Relaxed crystal structures

TbRhGe (Pnma), relaxed in r2SCAN:
{"group": "Pnma", "cell": {"a": 6.953, "b": 4.312, "c": 7.506}, "sites": [["Tb", "4c", 0.0003, 0.25, 0.1957], ["Rh", "4c", 0.3455, 0.25, 0.9309], ["Ge", "4c", 0.2091, 0.25, 0.6032]]}

TmRh3B (Pm-3m), relaxed in r2SCAN:
{"group": "Pm-3m", "cell": {"a": 4.145}, "sites": [["Tm", "1a", 0, 0, 0], ["Rh", "3c", 0, 0.5, 0.5], ["B", "1b", 0.5, 0.5, 0.5]]}

HoRh2 (Fd-3m), relaxed in r2SCAN:
{"group": "Fd-3m", "origin": 2, "cell": {"a": 7.461}, "sites": [["Ho", "8a", 0.125, 0.125, 0.125], ["Rh", "16d", 0.5, 0.5, 0.5]]}
